Relaxed crystal structures

Li2PtBr6 (P-31m), relaxed in HSE06+D3:
{"group": "P-31m", "cell": {"a": 6.417, "c": 6.129}, "sites": [["Li", "2c", "1/3", "2/3", 0], ["Pt", "1a", 0, 0, 0], ["Br", "6k", 0.3126, 0, 0.2343]]}

K2PtBr4 (P4/mmm), relaxed in HSE06+D3:
{"group": "P4/mmm", "cell": {"a": 7.247, "c": 4.209}, "sites": [["Pt", "1a", 0, 0, 0], ["K", "2e", 0, 0.5, 0.5], ["Br", "4j", 0.2378, 0.2378, 0]]}

PtBr2 (C2/m), relaxed in HSE06+D3:
{"group": "C2/m", "cell": {"a": 7.223, "b": 3.568, "c": 6.65, "beta": 111.67}, "sites": [["Pt", "2a", 0, 0, 0], ["Br", "4i", 0.5815, 0, 0.2661]]}

PtBrCl (Cm), relaxed in HSE06+D3:
{"group": "Cm", "cell": {"a": 7.18, "b": 3.486, "c": 6.459, "beta": 111.58}, "sites": [["Pt", "2a", 0, 0, 0], ["Br", "2a", 0.5856, 0, 0.2761], ["Cl", "2a", 0.421, 0, 0.7445]]}

PtBrCl (P-1), relaxed in HSE06+D3:
{"group": "P-1", "cell": {"a": 5.037, "b": 7, "c": 6.125, "alpha": 107.04, "beta": 91.38, "gamma": 47.45}, "sites": [["Pt", "2i", 0, 0.2553, 0], ["Br", "2i", 0.8311, 0.1549, 0.2836], ["Cl", "2i", 0.8373, 0.6486, 0.2708]]}

PtSBr (C2/m), relaxed in HSE06+D3:
{"group": "C2/m", "cell": {"a": 7.41, "b": 3.455, "c": 10.92, "beta": 107.14}, "sites": [["Pt", "4i", 0.5973, 0, 0.2015], ["S", "4i", 0.1286, 0, 0.0747], ["Br", "4i", 0.089, 0, 0.3606]]}

PtSeBr (C2/m), relaxed in HSE06+D3:
{"group": "C2/m", "cell": {"a": 7.555, "b": 3.562, "c": 11.135, "beta": 109.6}, "sites": [["Pt", "4i", 0.6044, 0, 0.2149], ["Se", "4i", 0.15, 0, 0.086], ["Br", "4i", 0.0842, 0, 0.364]]}

PtBrCl (P21), relaxed in HSE06+D3:
{"group": "P2_1", "cell": {"a": 5.538, "b": 4.061, "c": 6.557, "beta": 108.21}, "sites": [["Pt", "2a", 0.0001, 0, 0.7438], ["Br", "2a", 0.267, 0.2511, 0.0707], ["Cl", "2a", 0.7499, 0.7455, 0.436]]}

PtBrCl (P21/c), relaxed in HSE06+D3:
{"group": "P2_1/c", "cell": {"a": 4.89, "b": 9.354, "c": 6.35, "beta": 85.67}, "sites": [["Pt", "4e", 0.2416, 0.1271, 0.9289], ["Cl", "4e", -0.0043, 0.953, 0.7662], ["Br", "4e", 0.491, 0.1903, 0.6003]]}
